Relaxed structures: Im-3m Ta(100) on I4/mmm Hf3Te2(001)

5 cells of Ta(100) on 4 of Hf3Te2(001), with [012] along [010]; the film is strained by −0.1% and −0.1% in the plane and +0.2% along its normal. The learned potential PET-MAD placed the film on the substrate, for up to three pairs of terminations. DFT then relaxed up to 6 Å on each side of the interface, with the rest of the substrate held and the rest of the film rigid, and the same atoms of each slab alone.

The interface (Hf24Ta35Te16), relaxed in r2SCAN+rVV10:
75
Lattice="7.3601 0 0 0 7.3601 0 0 0 40.32" pbc="T T F"
Te 1.845 1.838 6.636
Te 5.525 1.838 6.636
Te 1.845 5.519 6.636
Te 5.525 5.519 6.636
Hf 0.002 3.678 7.958
Hf 3.682 3.678 7.958
Hf 0.002 7.358 7.958
Hf 3.682 7.358 7.958
Hf 1.842 1.838 9.642
Hf 5.522 1.838 9.642
Hf 1.842 5.518 9.642
Hf 5.522 5.518 9.642
Hf 0 0 11.342
Hf 3.68 0 11.342
Hf 0 3.68 11.342
Hf 3.68 3.68 11.342
Te 1.84 1.84 12.657
Te 5.52 1.84 12.657
Te 1.84 5.52 12.657
Te 5.52 5.52 12.657
Te 0 0 15.74
Te 3.68 0 15.74
Te 0 3.68 15.74
Te 3.68 3.68 15.74
Hf 1.84 1.84 17.055
Hf 5.52 1.84 17.055
Hf 1.84 5.52 17.055
Hf 5.52 5.52 17.055
Hf 3.679 3.68 18.725
Hf 0.001 -0.001 18.813
Hf 3.679 0.001 18.751
Hf 0.001 3.682 18.751
Hf 1.83 1.826 20.45
Hf 5.537 1.831 20.448
Hf 5.527 5.535 20.45
Hf 1.827 5.529 20.451
Te 3.683 3.676 21.634
Te 3.679 0.001 21.728
Te 7.359 3.684 21.728
Te 7.359 0.001 21.967
Ta 5.234 0.682 24.046
Ta 0.651 2.129 24.046
Ta 6.682 5.248 24.048
Ta 2.116 6.713 24.048
Ta 3.675 3.707 24.369
Ta 2.932 1.467 25.632
Ta 5.907 2.958 25.635
Ta 1.438 4.438 25.634
Ta 4.413 5.937 25.638
Ta 7.353 0.014 25.675
Ta 5.141 0.739 27.271
Ta 0.713 2.231 27.272
Ta 3.672 3.7 27.258
Ta 6.636 5.166 27.272
Ta 2.206 6.662 27.273
Ta 7.355 0.02 28.977
Ta 2.938 1.492 28.977
Ta 5.883 2.964 28.977
Ta 1.466 4.436 28.977
Ta 4.411 5.908 28.977
Ta 5.145 0.755 30.657
Ta 0.729 2.228 30.657
Ta 3.673 3.7 30.657
Ta 6.617 5.172 30.657
Ta 2.201 6.644 30.657
Ta 7.35 0.02 32.324
Ta 2.934 1.492 32.324
Ta 5.878 2.964 32.324
Ta 1.462 4.436 32.324
Ta 4.406 5.908 32.324
Ta 5.14 0.756 33.766
Ta 0.724 2.228 33.766
Ta 3.668 3.7 33.766
Ta 6.612 5.172 33.766
Ta 2.196 6.644 33.766

The strained slab of Im-3m Ta(100) alone (Ta35), relaxed in r2SCAN+rVV10:
35
Lattice="7.3601 0 0 0 7.3601 0 0 0 23.04" pbc="T T F"
Ta 5.147 0.758 6.726
Ta 0.731 2.23 6.726
Ta 3.675 3.702 6.726
Ta 6.619 5.174 6.726
Ta 2.203 6.646 6.726
Ta 7.356 0.022 8.148
Ta 2.94 1.494 8.148
Ta 5.884 2.966 8.148
Ta 1.468 4.438 8.148
Ta 4.412 5.91 8.148
Ta 5.148 0.758 9.79
Ta 0.732 2.23 9.79
Ta 3.676 3.702 9.79
Ta 6.621 5.174 9.79
Ta 2.204 6.646 9.79
Ta 7.357 0.022 11.516
Ta 2.941 1.494 11.516
Ta 5.885 2.966 11.516
Ta 1.469 4.438 11.516
Ta 4.413 5.91 11.516
Ta 5.147 0.757 13.195
Ta 0.731 2.229 13.195
Ta 3.675 3.701 13.195
Ta 6.619 5.173 13.195
Ta 2.203 6.645 13.195
Ta 7.352 0.021 14.863
Ta 2.936 1.493 14.863
Ta 5.88 2.965 14.863
Ta 1.464 4.437 14.863
Ta 4.408 5.909 14.863
Ta 5.142 0.758 16.305
Ta 0.726 2.23 16.305
Ta 3.67 3.702 16.305
Ta 6.614 5.174 16.305
Ta 2.198 6.646 16.305
